Relaxed crystal structures

Bi4CdTe7 (P-3m1), relaxed in r2SCAN+rVV10:
{"group": "P-3m1", "cell": {"a": 4.388, "c": 24.29}, "sites": [["Cd", "1a", 0, 0, 0], ["Bi", "2d", "1/3", "2/3", 0.1533], ["Bi", "2d", "1/3", "2/3", 0.4159], ["Te", "1b", 0, 0, 0.5], ["Te", "2c", 0, 0, 0.2232], ["Te", "2d", "1/3", "2/3", 0.6547], ["Te", "2d", "1/3", "2/3", 0.9318]]}

TlBiTe2 (P-3m1), relaxed in r2SCAN+rVV10:
{"group": "P-3m1", "cell": {"a": 4.488, "c": 24.013}, "sites": [["Bi", "1a", 0, 0, 0], ["Te", "2d", "1/3", "2/3", 0.0744], ["Tl", "2d", "1/3", "2/3", 0.8348], ["Te", "2c", 0, 0, 0.2597], ["Bi", "2d", "1/3", "2/3", 0.6652], ["Te", "2d", "1/3", "2/3", 0.4096], ["Tl", "1b", 0, 0, 0.5]]}

RbTl2Bi3Te6 (P-3m1), relaxed in r2SCAN+rVV10:
{"group": "P-3m1", "cell": {"a": 4.534, "c": 24.183}, "sites": [["Bi", "1a", 0, 0, 0], ["Te", "2d", "1/3", "2/3", 0.073], ["Tl", "2d", "1/3", "2/3", 0.8383], ["Te", "2c", 0, 0, 0.2505], ["Bi", "2d", "1/3", "2/3", 0.3237], ["Te", "2d", "1/3", "2/3", 0.6038], ["Rb", "1b", 0, 0, 0.5]]}

TlBiCdTe3 (P-3m1), relaxed in r2SCAN+rVV10:
{"group": "P-3m1", "cell": {"a": 4.543, "c": 23.498}, "sites": [["Bi", "1a", 0, 0, 0], ["Te", "2d", "1/3", "2/3", 0.0728], ["Cd", "2d", "1/3", "2/3", 0.1924], ["Te", "2c", 0, 0, 0.2392], ["Tl", "2d", "1/3", "2/3", 0.6656], ["Te", "2d", "1/3", "2/3", 0.4252], ["Bi", "1b", 0, 0, 0.5]]}

Te (P-3m1), relaxed in r2SCAN+rVV10:
{"group": "P-3m1", "cell": {"a": 4.198, "c": 26.351}, "sites": [["Te", "1a", 0, 0, 0], ["Te", "2d", "1/3", "2/3", 0.0697], ["Te", "2d", "1/3", "2/3", 0.8198], ["Te", "2d", "1/3", "2/3", 0.2501], ["Te", "2c", 0, 0, 0.3198], ["Te", "2d", "1/3", "2/3", 0.5699], ["Te", "1b", 0, 0, 0.5]]}

CsTl2Bi3Te6 (P-3m1), relaxed in r2SCAN+rVV10:
{"group": "P-3m1", "cell": {"a": 4.54, "c": 24.578}, "sites": [["Bi", "1a", 0, 0, 0], ["Te", "2d", "1/3", "2/3", 0.0717], ["Tl", "2d", "1/3", "2/3", 0.8411], ["Te", "2c", 0, 0, 0.246], ["Bi", "2d", "1/3", "2/3", 0.318], ["Te", "2d", "1/3", "2/3", 0.6109], ["Cs", "1b", 0, 0, 0.5]]}
